Relaxed surfaces of NbZr3N4 (Cmmm)

Miller indices refer to the conventional cell with roughly a = 9.1 Å, b = 6.4 Å, c = 3.2 Å. A slab's termination, or an adsorbate's site, needn't be the most stable one. Unless it was free, the lattice is the bulk crystal's, which may come from another functional.

A (021) slab with CO added as an adsorbate (1 C, 16 N, 4 Nb, 1 O and 12 Zr atoms), relaxed in RPBE with the first 16 atoms held:
34
Lattice="6.4669 0 0 0.0012 6.4669 0 0 0 21.8727" pbc="T T F"
N 1.596 1.596 6.044
N 4.813 1.591 6.199
N 1.592 4.812 6.199
Zr 0.018 0.018 6.335
Zr 6.459 3.194 6.345
N 4.821 4.82 6.265
Zr 3.195 6.459 6.345
Nb 3.129 3.128 6.471
Nb 1.622 1.621 8.382
N 0.008 0.008 8.546
N 6.457 3.221 8.499
N 3.223 6.457 8.499
Zr 4.837 1.606 8.567
N 3.225 3.225 8.572
Zr 1.607 4.837 8.567
Zr 4.847 4.846 8.569
Zr 3.244 3.244 10.814
Zr 6.44 3.241 10.815
N 4.829 4.828 10.778
Zr 3.242 6.439 10.815
N 1.582 1.582 10.855
N 4.84 1.603 10.89
N 1.604 4.84 10.89
Nb 6.387 6.386 10.955
Zr 1.593 1.593 13.034
Zr 4.86 1.592 13.035
Zr 1.594 4.86 13.035
N 3.192 0.035 13.127
N 0.035 3.192 13.129
N 3.196 3.195 13.096
Nb 4.887 4.886 13.058
N 0.03 0.029 13.234
C 4.88 4.882 15.177
O 4.881 4.886 16.346

A (021) slab with CO added as an adsorbate (1 C, 16 N, 4 Nb, 1 O and 12 Zr atoms), relaxed in RPBE with the first 16 atoms held:
34
Lattice="6.4669 0 0 0.0012 6.4669 0 0 0 21.8727" pbc="T T F"
N 1.596 1.596 6.044
N 4.813 1.591 6.199
N 1.592 4.812 6.199
Zr 0.018 0.018 6.335
Zr 6.459 3.194 6.345
N 4.821 4.82 6.265
Zr 3.195 6.459 6.345
Nb 3.129 3.128 6.471
Nb 1.622 1.621 8.382
N 0.008 0.008 8.546
N 6.457 3.221 8.499
N 3.223 6.457 8.499
Zr 4.837 1.606 8.567
N 3.225 3.225 8.572
Zr 1.607 4.837 8.567
Zr 4.847 4.846 8.569
Zr 3.183 0.001 10.812
N 1.584 1.584 10.758
Zr 0.002 3.183 10.812
Zr 3.189 3.188 10.813
N 4.834 4.833 10.82
N 4.824 1.594 10.887
N 1.595 4.823 10.887
Nb 6.455 6.453 10.957
Nb 4.904 4.903 12.893
Zr 4.843 1.587 13.04
Zr 1.588 4.843 13.04
N 3.257 3.257 13.089
N 6.417 3.262 13.141
N 3.263 6.416 13.14
Zr 1.557 1.556 13.161
N 6.419 6.418 13.271
C 1.591 1.583 15.465
O 1.619 1.602 16.627

A (021) slab (16 N, 4 Nb and 12 Zr atoms), relaxed in RPBE with the first 16 atoms held:
32
Lattice="6.4669 0 0 0.0012 6.4669 0 0 0 21.8727" pbc="T T F"
N 1.596 1.596 6.044
N 4.813 1.591 6.199
N 1.592 4.812 6.199
Zr 0.018 0.018 6.335
Zr 6.459 3.194 6.345
N 4.821 4.82 6.265
Zr 3.195 6.459 6.345
Nb 3.129 3.128 6.471
Nb 1.622 1.621 8.382
N 0.008 0.008 8.546
N 6.457 3.221 8.499
N 3.223 6.457 8.499
Zr 4.837 1.606 8.567
N 3.225 3.225 8.572
Zr 1.607 4.837 8.567
Zr 4.847 4.846 8.569
N 1.583 1.583 10.833
Zr 3.212 3.212 10.796
Zr 6.449 3.223 10.804
N 4.832 4.831 10.801
Zr 3.224 6.449 10.804
N 4.836 1.6 10.875
N 1.601 4.836 10.875
Nb 6.431 6.43 10.985
Nb 4.932 4.931 12.901
Zr 1.572 1.572 13.039
Zr 4.859 1.602 13.028
Zr 1.602 4.859 13.027
N 3.23 3.23 13.107
N 3.244 0.002 13.172
N 0.002 3.244 13.172
N 6.464 6.463 13.322
